Relaxed structures from a DFT study of the gas-phase protolysis TiI4 + H2O2 → Ti(OOH)I3 + HI

They can include metastable forms and fragments. Learned potentials proposed many of the starting structures.

A free molecule (1 H, 3 I, 2 O and 1 Ti atoms, singlet), relaxed in ωB97X-D3(BJ):
7
pbc="F F F"
Ti 0.003 0.535 0.012
I -1.756 2.289 0.349
I 2.124 1.395 1.055
I 0.172 0.16 -2.49
O -0.857 -0.814 0.904
O 0.32 -1.51 0.455
H -0.006 -2.056 -0.284

The reactants' complex (2 H, 4 I, 2 O and 1 Ti atoms, singlet), relaxed in ωB97X-D3(BJ):
9
pbc="F F F"
Ti -0.353 0.267 0.963
I -0.882 1.465 3.099
I -2.675 -0.183 0.138
I 1.04 -1.603 2.003
I 0.826 2.214 -0.208
O 0.174 -0.445 -2.204
H 0.356 0.512 -2.078
O 0.306 -0.933 -0.879
H 1.208 -1.294 -0.834
